Relaxed surfaces of Zr4CuAl (I422)

Miller indices refer to the conventional cell with roughly a = 7.0 Å, c = 4.9 Å. A slab's termination, or an adsorbate's site, needn't be the most stable one. Unless it was free, the lattice is the bulk crystal's, which may come from another functional.

A (211) slab (4 Al, 4 Cu and 16 Zr atoms), relaxed in r2SCAN with the first 12 atoms held:
24
Lattice="5.5206 0 0 2.2957 8.2191 0 0 0 24.2236" pbc="T T F"
Cu 2.441 8.066 6.418
Zr 4.815 4.437 6.668
Zr 1.702 2.305 6.937
Zr 5.103 7.604 7.061
Zr 2 5.423 7.369
Al 4.457 1.72 7.504
Cu 3.371 3.489 8.885
Zr 2.621 7.937 9.141
Zr 5.056 5.812 9.436
Zr 6.131 2.909 9.652
Zr 3.046 0.785 9.947
Al 2.296 5.233 10.203
Cu 6.735 6.971 11.524
Zr 3.722 3.191 11.802
Zr 0.62 1.027 12.104
Zr 3.978 6.394 12.294
Zr 6.448 4.256 12.612
Al 3.35 0.538 12.825
Cu 2.251 2.293 14.306
Zr 7.033 6.763 14.36
Zr 3.947 4.604 14.667
Zr 4.972 1.761 14.84
Zr 4.173 7.871 15.059
Al 1.157 4.079 15.579

A (211) slab (4 Al, 4 Cu and 16 Zr atoms), relaxed in r2SCAN with the first 12 atoms held:
24
Lattice="5.5206 0 0 2.2957 8.2191 0 0 0 24.2236" pbc="T T F"
Al 1.161 4.067 6.162
Zr 4.194 7.86 6.652
Zr 4.981 1.747 6.897
Zr 3.951 4.599 7.069
Cu 2.251 2.288 7.441
Zr 7.04 6.746 7.361
Al 3.371 0.503 8.885
Zr 6.416 4.274 9.141
Zr 3.981 6.398 9.436
Zr 0.61 1.082 9.652
Zr 3.696 3.206 9.947
Cu 6.741 6.977 10.203
Al 2.317 5.22 11.507
Zr 3.035 0.827 11.839
Zr 6.07 2.966 12.096
Zr 5.076 5.85 12.247
Zr 2.613 7.932 12.608
Cu 3.356 3.468 12.877
Al 4.465 1.717 14.272
Zr 1.966 5.432 14.348
Zr 5.111 7.605 14.683
Zr 1.706 2.304 14.803
Zr 4.8 4.464 15.02
Cu 2.451 8.056 15.321

A (211) slab with F added as an adsorbate (8 Al, 8 Cu, 1 F and 32 Zr atoms), relaxed in r2SCAN with the first 24 atoms held:
49
Lattice="-3.2249 8.2191 0 -11.0412 0 0 0 0 24.2236" pbc="T T F"
Al -9.881 4.067 6.162
Al -4.36 4.067 6.162
Zr -12.367 7.86 6.652
Zr -6.847 7.86 6.652
Zr -11.581 1.747 6.897
Zr -6.061 1.747 6.897
Zr -12.611 4.599 7.069
Zr -7.09 4.599 7.069
Cu -8.79 2.288 7.441
Cu -3.27 2.288 7.441
Zr -9.522 6.746 7.361
Zr -4.001 6.746 7.361
Al -7.671 0.503 8.885
Al -2.15 0.503 8.885
Zr -10.146 4.274 9.141
Zr -4.625 4.274 9.141
Zr -12.581 6.398 9.436
Zr -7.06 6.398 9.436
Zr -10.431 1.082 9.652
Zr -4.91 1.082 9.652
Zr -7.346 3.206 9.947
Zr -1.825 3.206 9.947
Cu -9.821 6.977 10.203
Cu -4.3 6.977 10.203
Al -8.713 5.218 11.5
Al -3.207 5.229 11.534
Zr -8.011 0.829 11.832
Zr -2.493 0.841 11.824
Zr -10.484 2.968 12.083
Zr -4.965 2.957 12.084
Zr -11.483 5.856 12.248
Zr -5.954 5.844 12.283
Zr -13.975 7.931 12.611
Zr -8.426 7.932 12.595
Cu -7.673 3.474 12.878
Cu -2.154 3.494 12.878
Al -6.574 1.72 14.261
Al -1.061 1.736 14.252
Zr -9.044 5.427 14.335
Zr -3.494 5.466 14.411
Zr -11.416 7.599 14.672
Zr -5.878 7.605 14.692
Zr -9.314 2.34 14.812
Zr -3.816 2.358 14.782
Zr -11.747 4.469 15.024
Zr -6.229 4.433 15.065
Cu -8.536 8.079 15.275
Cu -14.006 8.173 15.291
F -5.174 6.03 16.074

A (211) slab with F added as an adsorbate (8 Al, 8 Cu, 1 F and 32 Zr atoms), relaxed in r2SCAN with the first 24 atoms held:
49
Lattice="-3.2249 8.2191 0 -11.0412 0 0 0 0 24.2236" pbc="T T F"
Cu -14.121 8.066 6.418
Cu -8.601 8.066 6.418
Zr -11.747 4.437 6.668
Zr -6.226 4.437 6.668
Zr -9.339 2.305 6.937
Zr -3.818 2.305 6.937
Zr -11.459 7.604 7.061
Zr -5.939 7.604 7.061
Zr -9.041 5.423 7.369
Zr -3.521 5.423 7.369
Al -6.584 1.72 7.504
Al -1.064 1.72 7.504
Cu -7.671 3.489 8.885
Cu -2.15 3.489 8.885
Zr -13.941 7.937 9.141
Zr -8.421 7.937 9.141
Zr -11.506 5.812 9.436
Zr -5.985 5.812 9.436
Zr -10.431 2.909 9.652
Zr -4.91 2.909 9.652
Zr -7.996 0.785 9.947
Zr -2.475 0.785 9.947
Al -8.746 5.233 10.203
Al -3.225 5.233 10.203
Cu -9.839 6.98 11.498
Cu -4.308 6.965 11.556
Zr -7.332 3.191 11.797
Zr -1.797 3.2 11.82
Zr -4.89 1.022 12.091
Zr -10.41 1.061 12.109
Zr -12.64 6.436 12.315
Zr -7.06 6.407 12.282
Zr -4.61 4.249 12.609
Zr -10.169 4.294 12.614
Al -7.674 0.543 12.81
Al -2.151 0.528 12.841
Cu -8.784 2.319 14.281
Cu -3.251 2.312 14.308
Zr -9.494 6.764 14.333
Zr -4.079 6.753 14.452
Zr -7.096 4.626 14.661
Zr -12.663 4.701 14.7
Zr -6.086 1.741 14.819
Zr -11.579 1.862 14.772
Zr -6.92 7.896 15.037
Zr -12.278 7.902 15.072
Al -9.893 4.114 15.546
Al -4.4 4.071 15.584
F -11.033 0.058 15.964

A (001) slab (8 Al, 8 Cu and 32 Zr atoms), relaxed in r2SCAN:
48
Lattice="7.0061 0 0 0 14.0122 0 0 0 24.7444" pbc="T T F"
Al 3.65 10.737 7.407
Cu 6.971 0.091 7.494
Zr 4.636 1.05 8.834
Zr 4.491 8.227 8.84
Zr 1.246 9.521 8.809
Zr 6.014 11.707 8.781
Zr 2.295 12.893 8.806
Zr 1.079 2.342 8.865
Zr 5.862 4.386 8.862
Zr 2.551 5.868 8.853
Al 0.01 6.995 9.683
Cu 3.5 3.438 9.792
Cu 3.497 10.538 9.902
Al 6.99 14.006 10.075
Zr 2.434 1.051 11.147
Zr 1.094 4.607 11.084
Zr 4.641 5.925 11.103
Zr 2.4 8.035 11.144
Zr 5.936 9.409 11.108
Zr 4.557 12.893 11.148
Zr 5.94 2.385 11.186
Zr 1.041 11.57 11.196
Cu 0.007 6.988 12.238
Al 3.505 3.483 12.329
Al 3.501 10.489 12.415
Cu 6.999 13.994 12.507
Zr 5.965 4.564 13.549
Zr 4.606 1.029 13.6
Zr 1.07 2.403 13.636
Zr 2.449 5.887 13.596
Zr 4.572 8.057 13.597
Zr 1.066 9.391 13.558
Zr 2.365 12.931 13.641
Zr 5.912 11.613 13.66
Al 0.016 7 14.669
Cu 3.509 3.532 14.842
Cu 3.506 10.444 14.952
Al 6.996 14.001 15.062
Zr 2.515 1.221 15.905
Zr 5.76 2.514 15.936
Zr 4.711 5.887 15.939
Zr 2.371 8.056 15.91
Zr 5.927 9.348 15.88
Zr 1.144 11.393 15.882
Zr 4.455 12.874 15.892
Zr 0.992 4.701 15.963
Al 3.356 3.731 17.338
Cu 0.035 7.097 17.251

A (001) slab with F added as an adsorbate (8 Al, 8 Cu, 1 F and 32 Zr atoms), relaxed in r2SCAN with the first 26 atoms held:
49
Lattice="7.0061 0 0 0 14.0122 0 0 0 24.7444" pbc="T T F"
Cu 6.971 0.091 6.244
Al 3.65 10.737 6.157
Zr 6.014 11.707 7.531
Zr 4.636 1.05 7.584
Zr 1.079 2.342 7.615
Zr 5.862 4.386 7.612
Zr 2.551 5.868 7.603
Zr 4.491 8.227 7.59
Zr 1.246 9.521 7.559
Zr 2.295 12.893 7.556
Al 0.01 6.995 8.433
Cu 3.5 3.438 8.542
Cu 3.497 10.538 8.652
Al 6.99 14.006 8.825
Zr 1.094 4.607 9.834
Zr 2.434 1.051 9.897
Zr 5.94 2.385 9.936
Zr 4.641 5.925 9.853
Zr 2.4 8.035 9.894
Zr 5.936 9.409 9.858
Zr 1.041 11.57 9.946
Zr 4.557 12.893 9.898
Cu 0.007 6.988 10.988
Al 3.505 3.483 11.079
Al 3.501 10.489 11.165
Cu 6.999 13.994 11.257
Zr 5.949 4.575 12.278
Zr 4.569 8.046 12.33
Zr 1.076 9.39 12.29
Zr 4.57 1.03 12.403
Zr 1.076 2.407 12.364
Zr 2.458 5.875 12.351
Zr 5.921 11.605 12.351
Zr 2.383 12.94 12.423
Al 0.03 7.015 13.401
Cu 3.503 3.488 13.608
Cu 3.48 10.459 13.703
Al 6.986 14.009 13.811
Zr 5.82 2.581 14.647
Zr 2.38 8.054 14.644
Zr 5.895 9.37 14.594
Zr 1.068 11.374 14.604
Zr 0.954 4.694 14.689
Zr 4.757 5.917 14.687
Zr 4.492 12.787 14.714
Zr 2.456 1.174 14.804
Al 3.297 3.84 16.033
Cu 0.032 7.122 15.981
F 3.433 13.877 16.183

A (211) slab (5 Al, 5 Cu and 20 Zr atoms), relaxed in r2SCAN with the first 10 atoms held:
30
Lattice="5.5206 0 0 2.2957 8.2191 0 0 0 26.859" pbc="T T F"
Zr 3.046 0.785 11.197
Al 2.296 5.233 11.453
Cu 6.741 6.977 12.771
Zr 3.696 3.206 13.026
Zr 0.61 1.082 13.321
Zr 3.981 6.398 13.538
Zr 6.416 4.274 13.833
Al 3.371 0.503 14.088
Cu 2.296 2.247 15.406
Zr 7.066 6.695 15.662
Cu 2.435 8.033 7.664
Zr 4.784 4.43 7.977
Zr 1.694 2.267 8.203
Zr 5.097 7.584 8.316
Zr 1.954 5.406 8.637
Al 4.452 1.688 8.744
Cu 3.348 3.444 10.124
Zr 2.626 7.921 10.383
Zr 5.062 5.826 10.744
Zr 6.078 2.941 10.895
Zr 3.974 4.526 15.973
Zr 5.056 1.679 16.168
Zr 4.27 7.755 16.484
Al 1.187 4.046 16.698
Zr 2.574 2.053 18.219
Cu 5.608 5.804 18.179
Zr 7.308 8.118 18.537
Zr 2.811 5.284 18.701
Zr 5.237 3.168 18.931
Al 4.521 7.594 19.451

A (211) slab (10 Al, 10 Cu and 40 Zr atoms), relaxed in r2SCAN with the first 20 atoms held:
60
Lattice="8.5337 0 0 -2.9703 10.6342 0 0 0 28.1766" pbc="T T F"
Cu 7.049 0.701 12.771
Cu 5.563 6.018 12.771
Zr 2.597 2.62 13.026
Zr 1.112 7.937 13.026
Zr -0.279 5.02 13.321
Zr -1.764 10.337 13.321
Zr 5.748 3.204 13.538
Zr 4.263 8.521 13.538
Zr 4.357 0.287 13.833
Zr 2.872 5.604 13.833
Al -0.094 2.206 14.088
Al -1.579 7.523 14.088
Cu 1.297 3.711 15.406
Cu -0.189 9.028 15.406
Zr 6.864 0.312 15.662
Zr 5.379 5.629 15.662
Zr 3.988 2.712 15.957
Zr 2.503 8.03 15.957
Zr 1.481 0.896 16.173
Zr -0.004 6.213 16.173
Cu 5.381 10.465 7.657
Zr 4.068 1.877 7.994
Zr 2.616 7.186 7.986
Zr 1.336 4.283 8.224
Zr -0.398 9.542 8.22
Zr 7.192 2.467 8.344
Zr 5.711 7.796 8.315
Zr 4.371 4.88 8.64
Zr 2.751 10.198 8.645
Al 1.33 1.472 8.718
Al -0.176 6.677 8.661
Cu 2.773 3.007 10.115
Cu 1.246 8.303 10.093
Zr 6.871 4.915 10.417
Zr 5.357 10.245 10.375
Zr 5.519 1.994 10.735
Zr 4.03 7.312 10.738
Zr 2.989 0.256 10.878
Zr 1.506 5.57 10.896
Zr 0.126 2.615 11.145
Zr -1.364 7.909 11.132
Al 4.171 4.486 11.462
Al 2.674 9.795 11.469
Zr 7.127 3.291 16.474
Zr 5.663 8.613 16.484
Al 2.735 5.255 16.685
Al 1.242 10.578 16.692
Cu 5.596 1.477 18.168
Zr 1.149 3.408 18.235
Cu 4.174 6.78 18.161
Zr -0.29 8.719 18.227
Zr 8.304 0.426 18.534
Zr 6.883 5.74 18.597
Zr 4.327 4.026 18.704
Zr 2.913 9.379 18.687
Zr 2.968 1.114 18.934
Zr 1.553 6.461 18.925
Al 6.977 2.947 19.474
Al 5.573 8.286 19.456
Cu 0.118 4.536 20.396

A (101) slab (4 Al, 4 Cu and 16 Zr atoms), relaxed in r2SCAN with the first 10 atoms held:
24
Lattice="5.5206 0 0 1.075 5.4149 0 0 0 29.7762" pbc="T T F"
Al 5.521 4.532 11.888
Zr 2.76 5.412 12.276
Zr 1.685 2.77 13.5
Cu 4.446 3.65 13.888
Zr 4.771 0.771 14.276
Zr 1.971 0.231 15.5
Al 3.371 2.767 15.888
Zr 6.131 3.647 16.276
Zr 5.056 1.005 17.5
Cu 2.296 1.885 17.888
Al 1.148 1.028 7.764
Zr 6.274 3.923 7.775
Zr 3.906 1.812 8.407
Zr 3.788 4.582 9.524
Cu 5.52 0.047 9.858
Zr 1.401 2.521 10.299
Zr 4.123 1.992 11.543
Zr 3.708 4.423 18.261
Zr 0.907 3.821 19.525
Al 1.236 0.946 19.874
Zr 3.973 1.854 20.309
Zr 3.977 4.591 21.46
Cu 1.203 5.266 21.889
Zr 1.366 2.454 22.15

A (110) slab (3 Al, 3 Cu and 12 Zr atoms), relaxed in r2SCAN with the first 6 atoms held:
18
Lattice="4.8722 0 0 2.4361 4.9541 0 0 0 28.3463" pbc="T T F"
Zr 1.218 0.961 12.454
Zr 6.09 3.993 12.454
Zr 3.654 2.477 13.97
Cu 0 0 14.931
Al 2.436 0 14.931
Zr 1.218 2.477 15.892
Zr 3.637 1.006 7.669
Zr 3.671 3.948 7.669
Zr 1.218 2.477 8.865
Al 0 0 10
Cu 2.436 0 9.974
Zr 3.654 2.477 10.872
Zr 3.672 0.987 17.434
Zr 3.637 3.967 17.434
Zr 1.218 2.477 18.854
Al 0 0 19.938
Cu 2.436 0 19.886
Zr 3.654 2.477 20.43

A (001) slab (5 Al, 5 Cu and 20 Zr atoms), relaxed in r2SCAN with the first 12 atoms held:
30
Lattice="7.0061 0 0 0 7.0061 0 0 0 25.9624" pbc="T T F"
Zr 2.431 1.072 11.154
Zr 5.934 2.431 11.154
Zr 1.072 4.575 11.154
Zr 4.575 5.934 11.154
Cu 0 0 12.372
Al 3.503 3.503 12.372
Zr 4.575 1.072 13.59
Zr 1.072 2.431 13.59
Zr 5.934 4.575 13.59
Zr 2.431 5.934 13.59
Al 0 0 14.808
Cu 3.503 3.503 14.808
Al 3.503 3.503 7.414
Cu 0 0 7.462
Zr 4.629 1.099 8.77
Zr 1.099 2.377 8.77
Zr 5.907 4.629 8.77
Zr 2.377 5.907 8.77
Al 0 0 9.949
Cu 3.503 3.503 9.859
Zr 2.432 1.13 16.016
Zr 5.876 2.432 16.016
Zr 1.13 4.574 16.016
Zr 4.574 5.876 16.016
Cu 0 0 17.318
Al 3.503 3.503 17.363
Zr 4.631 0.983 18.269
Zr 0.983 2.375 18.269
Zr 6.023 4.631 18.269
Zr 2.375 6.023 18.269

A (332) slab (8 Al, 8 Cu and 32 Zr atoms), relaxed in r2SCAN:
48
Lattice="8.8291 0 0 0 9.9081 0 0 0 24.7926" pbc="T T F"
Al 8.215 5.043 7.459
Cu 8.316 0.098 7.701
Zr 6.814 2.559 7.736
Zr 0.843 2.567 7.769
Zr 3.717 3.937 7.897
Zr 3.61 1.089 7.963
Al 6.096 9.824 8.815
Cu 6.121 5.005 8.867
Zr 4.514 7.385 9.023
Zr 1.697 8.874 9.029
Zr 1.699 5.879 9.065
Zr 7.65 7.392 9.069
Zr 8.479 0.907 10.249
Zr 5.506 2.428 10.348
Zr 8.44 4.022 10.268
Cu 4.055 9.837 10.325
Zr 2.445 2.521 10.359
Al 4.083 4.95 10.447
Zr 0.484 7.421 11.559
Zr 6.382 8.91 11.631
Zr 6.424 5.937 11.697
Al 2.055 9.892 11.724
Cu 2.019 4.945 11.788
Zr 3.521 7.39 11.929
Zr 7.325 2.436 12.863
Cu 8.826 9.899 13.005
Zr 4.422 0.983 13.095
Al 8.79 4.938 13.068
Zr 1.532 2.467 13.234
Zr 4.463 3.956 13.162
Al 6.763 9.904 14.346
Zr 5.34 7.382 14.445
Zr 8.4 7.475 14.434
Cu 6.79 4.883 14.467
Zr 2.366 5.861 14.543
Zr 2.405 8.976 14.525
Zr 0.318 0.925 15.728
Zr 3.196 2.438 15.724
Zr 6.332 2.431 15.769
Zr 0.319 3.92 15.763
Cu 4.725 0.051 15.925
Al 4.749 4.87 15.977
Zr 7.236 6.043 16.829
Zr 7.128 8.891 16.896
Zr 1.173 7.521 17.023
Cu 2.53 5.052 17.091
Zr 4.032 7.513 17.057
Al 2.63 0.089 17.334

A (112) slab (5 Al, 5 Cu and 20 Zr atoms), relaxed in r2SCAN:
30
Lattice="5.5206 0 0 0 9.9081 0 0 0 25.0822" pbc="T T F"
Zr 2.583 7.276 7.763
Al 1.233 9.86 8.055
Zr 4.046 4.202 8.213
Cu 1.282 4.991 8.19
Zr 4.041 0.819 8.339
Zr 5.23 7.474 8.978
Zr 1.405 2.487 9.559
Cu 0.039 0.031 10.33
Al 0.063 4.962 10.387
Zr 2.811 5.844 10.426
Zr 2.736 8.966 10.386
Zr 4.126 2.523 10.926
Zr 0.313 7.442 11.913
Al 4.446 0.055 12.541
Zr 1.685 1.016 12.541
Zr 1.685 3.926 12.541
Cu 4.446 4.916 12.541
Zr 3.057 7.442 13.169
Zr 4.765 2.523 14.157
Al 3.307 4.962 14.695
Zr 0.559 5.844 14.656
Zr 0.635 8.966 14.697
Cu 3.332 0.031 14.752
Zr 1.966 2.487 15.524
Zr 3.661 7.474 16.104
Zr 4.85 0.819 16.744
Zr 4.845 4.202 16.869
Cu 2.089 4.991 16.892
Al 2.138 9.86 17.028
Zr 0.787 7.276 17.319

A (312) slab (7 Al, 7 Cu and 28 Zr atoms), relaxed in r2SCAN with the first 16 atoms held:
42
Lattice="5.5206 0 0 1.2207 13.2149 0 0 0 26.4734" pbc="T T F"
Zr 3.046 0.032 11.28
Zr 0.61 2.172 11.414
Zr 5.056 5.06 11.781
Zr 2.621 7.201 11.916
Al 2.296 4.34 12.417
Cu 5.666 10.947 12.417
Zr 5.341 8.086 12.919
Zr 2.906 10.226 13.053
Zr 1.831 13.114 13.42
Zr 3.696 2.04 13.555
Cu 1.221 5.786 14.056
Al 4.591 12.394 14.056
Zr 0.896 2.925 14.558
Zr 3.981 5.065 14.692
Zr 2.906 7.953 15.059
Zr 5.991 10.094 15.194
Cu 1.411 12.863 7.669
Zr 1.265 10.102 8.187
Zr 4.12 12.315 8.296
Zr 1.738 2.032 8.641
Zr 4.755 4.217 8.83
Al 4.489 1.36 9.053
Cu 2.369 7.836 9.169
Zr 1.95 5.112 9.656
Zr 5.044 7.329 9.736
Zr 4.018 10.172 10.165
Zr 1.567 12.285 10.27
Cu 3.369 2.853 10.734
Al 1.23 9.444 10.808
Cu 2.323 0.673 15.736
Al 5.641 7.296 15.672
Zr 3.178 10.933 16.155
Zr 6.367 13.147 16.275
Zr 3.939 2.8 16.644
Zr 1.491 5.062 16.775
Cu 4.553 8.7 17.449
Al 1.157 2.197 17.46
Zr 4.175 5.967 17.676
Zr 1.75 8.11 17.886
Zr 6.303 10.891 18.234
Zr 3.947 12.971 18.157
Al 3.544 10.232 19.019

A (321) slab (6 Al, 6 Cu and 24 Zr atoms), relaxed in r2SCAN with the first 15 atoms held:
36
Lattice="5.5206 0 0 0.1457 12.0007 0 0 0 25.6543" pbc="T T F"
Al 4.446 1.991 10.935
Zr 2.906 11.604 10.908
Zr 2.621 8.378 11.11
Zr 5.341 9.596 11.662
Cu 3.371 3.982 11.837
Zr 5.056 6.37 11.864
Zr 0.61 3.585 12.713
Al 2.296 5.973 12.74
Zr 0.325 0.359 12.915
Zr 3.046 1.578 13.467
Cu 1.221 7.964 13.642
Zr 2.906 10.352 13.669
Zr 3.981 7.568 14.517
Al 0.146 9.956 14.544
Zr 3.696 4.342 14.72
Zr 1.344 0.389 7.811
Zr 3.992 1.395 8.257
Zr 4.012 10.415 8.266
Cu 2.432 7.905 8.375
Al 1.249 9.941 9.092
Zr 5.078 7.612 9.153
Zr 4.863 4.412 9.393
Zr 2.046 5.612 9.908
Zr 1.685 2.456 10.019
Cu 5.66 11.947 10.08
Zr 0.875 5.595 15.321
Zr 0.621 2.33 15.414
Cu 4.521 11.986 15.524
Zr 1.714 11.58 16.227
Al 3.332 1.941 16.474
Zr 1.526 8.435 16.468
Zr 4.205 9.649 16.928
Zr 3.987 6.441 17.228
Cu 2.342 4.066 17.275
Zr 5.144 3.851 17.72
Al 1.226 6.132 18.229

A (310) slab (5 Al, 5 Cu and 20 Zr atoms), relaxed in r2SCAN:
30
Lattice="4.8722 0 0 2.4361 11.0776 0 0 0 24.7218" pbc="T T F"
Zr 6.037 8.349 7.678
Al 2.557 2.156 7.805
Zr 1.162 4.767 7.795
Cu 4.983 2.119 7.955
Zr 3.652 10.522 8.286
Zr 3.598 6.926 8.458
Zr 3.631 4.162 9.726
Zr 3.659 0.407 9.896
Al 2.389 8.844 10.2
Cu 4.847 8.853 10.155
Zr 6.08 6.191 10.371
Zr 1.258 2.48 10.519
Zr 3.638 10.822 11.874
Zr 3.663 7.075 12.146
Cu 2.442 4.431 12.361
Al 4.88 4.431 12.361
Zr 3.663 1.787 12.576
Zr 6.075 9.117 12.848
Zr 6.13 6.382 14.203
Zr 1.208 2.672 14.35
Al 2.389 0.019 14.522
Cu 4.847 0.01 14.567
Zr 3.659 8.455 14.826
Zr 3.631 4.7 14.996
Zr 3.598 1.936 16.263
Zr 6.088 9.418 16.436
Cu 4.983 6.743 16.766
Zr 1.162 4.095 16.927
Al 2.557 6.706 16.917
Zr 1.165 0.513 17.043

A (111) slab (6 Al, 6 Cu and 24 Zr atoms), relaxed in r2SCAN with the first 15 atoms held:
36
Lattice="8.5337 0 0 -2.7817 8.0676 0 0 0 24.7473" pbc="T T F"
Zr 2.966 0.927 10.3
Zr -0.185 1.312 10.974
Zr 1.575 3.781 10.974
Zr 6.958 4.165 11.648
Cu 4.267 3.042 11.842
Al -1.391 7.076 11.842
Zr 4.451 5.953 12.037
Zr 5.842 0.738 12.711
Zr 1.301 6.337 12.711
Zr 2.691 1.123 13.385
Cu 0 0 13.579
Al 2.876 4.034 13.579
Zr 0.185 2.911 13.774
Zr 5.567 3.295 14.447
Zr -1.206 5.764 14.447
Zr 4.425 1.5 7.739
Zr -0.257 7.34 7.826
Zr 1.23 2.116 8.189
Al 1.492 5.003 8.21
Cu 7.187 1.054 8.395
Zr -1.224 3.967 8.674
Zr 4.117 4.233 9.269
Zr 5.796 6.82 9.261
Zr 2.592 7.194 9.849
Al 5.691 2.015 10.143
Cu 0.014 6.02 10.096
Zr 4.172 6.164 14.984
Al 7.086 0.979 15.382
Cu 1.454 5.132 15.402
Zr 1.613 8.02 15.546
Zr 1.254 0.297 16.027
Zr 2.841 2.856 16.07
Zr -0.384 3.32 16.745
Cu 5.502 2.281 16.891
Zr 5.959 5.095 17.022
Al 0.059 6.131 17.137
